Relaxed structures: I41/a BaMoO4(001) on P-4m2 AlInAs2(001) [zincblende (100)]

1 cell of BaMoO4(001) on 2 of AlInAs2(001), with [010] along [110]; the film is strained by +4.8% and +4.8% in the plane and −5.3% along its normal. The learned potential PET-MAD placed the film on the substrate, for up to three pairs of terminations. DFT then relaxed up to 6 Å on each side of the interface, with the rest of the substrate held and the rest of the film rigid, and the same atoms of each slab alone.

The interface (8 Al, 16 As, 6 Ba, 8 In, 6 Mo and 24 O atoms), relaxed in r2SCAN+rVV10:
68
Lattice="4.1398 4.1398 0 -4.1398 4.1398 0 0 0 53.76" pbc="T T F"
In -0.003 0.006 6.984
As 0 2.473 7.184
As 0.002 5.818 7.184
Al -2.069 6.206 8.611
Al 2.068 6.207 8.613
As -2.086 4.137 9.986
As 2.087 4.136 9.985
In 0 0 11.583
In 0 4.14 11.583
As 0 2.07 13.184
As 0 6.21 13.184
Al -2.07 2.07 14.532
Al 2.07 2.07 14.532
As -2.07 4.14 15.88
As 2.07 4.14 15.88
In 0 0 17.481
In 0 4.14 17.481
As 0 2.07 19.082
As 0 6.21 19.082
Al -2.07 2.07 20.43
Al 2.07 2.07 20.43
As -2.07 4.14 21.778
As 2.07 4.14 21.778
In 0 0 23.379
In 0 4.14 23.379
As 0.027 2.089 24.975
As -0.028 6.19 24.975
Al 2.069 6.208 26.281
Al 2.069 2.069 26.393
As -2.451 4.055 27.745
As 2.449 4.221 27.745
In -0.001 4.137 28.286
O 0.586 2.481 29.902
O -0.588 5.793 29.903
Ba 2.069 6.206 30.724
Mo -2.072 6.205 30.811
O 2.465 3.505 31.769
O -2.469 4.764 31.767
O -0.394 2.705 32.804
O 0.392 5.563 32.804
Mo -0.001 4.134 33.786
Ba -0.001 8.275 33.796
O 1.44 3.767 34.763
O -1.442 4.501 34.763
O -0.63 1.697 35.797
O 0.627 6.574 35.796
Ba -2.071 6.204 36.773
Mo 2.067 6.202 36.776
O -1.705 3.504 37.753
O 1.699 4.758 37.752
O 0.366 1.436 38.783
O -0.367 6.828 38.784
Ba -0.002 4.133 39.763
Mo -0.001 8.273 39.761
O -2.7 3.767 40.74
O 2.697 4.501 40.74
O 0.627 2.434 41.773
O -0.63 5.836 41.774
Mo -2.072 6.203 42.75
Ba 2.069 6.206 42.758
O 2.447 3.512 43.716
O -2.45 4.752 43.715
O -0.326 2.605 44.768
O 0.324 5.66 44.768
Mo -0.005 4.133 45.681
Ba 4.135 4.137 45.717
O 1.425 3.883 46.661
O -1.441 4.388 46.653

The strained slab of I41/a BaMoO4(001) alone (6 Ba, 6 Mo and 24 O atoms), relaxed in r2SCAN+rVV10:
36
Lattice="4.1398 4.1398 0 -4.1398 4.1398 0 0 0 30.24" pbc="T T F"
O 0.643 2.312 6.741
O -0.65 5.94 6.739
Mo -2.073 6.197 7.727
Ba 2.066 6.196 7.672
O 2.394 3.583 8.64
O -2.4 4.67 8.641
O -0.378 2.678 9.667
O 0.373 5.575 9.667
Mo -0.003 4.127 10.636
Ba -0.003 8.268 10.636
O 1.439 3.76 11.614
O -1.444 4.494 11.614
O -0.632 1.69 12.648
O 0.626 6.566 12.647
Ba -2.072 6.197 13.624
Mo 2.065 6.195 13.626
O -1.706 3.497 14.604
O 1.697 4.75 14.603
O 0.365 1.429 15.634
O -0.368 6.821 15.635
Ba -0.004 4.126 16.614
Mo -0.003 8.266 16.611
O -2.701 3.76 17.591
O 2.696 4.494 17.591
O 0.626 2.427 18.624
O -0.632 5.829 18.625
Mo -2.074 6.196 19.601
Ba 2.067 6.199 19.608
O 2.446 3.505 20.566
O -2.452 4.745 20.566
O -0.327 2.598 21.618
O 0.323 5.653 21.619
Mo -0.007 4.126 22.531
Ba -0.006 8.27 22.568
O 1.424 3.876 23.512
O -1.443 4.38 23.504
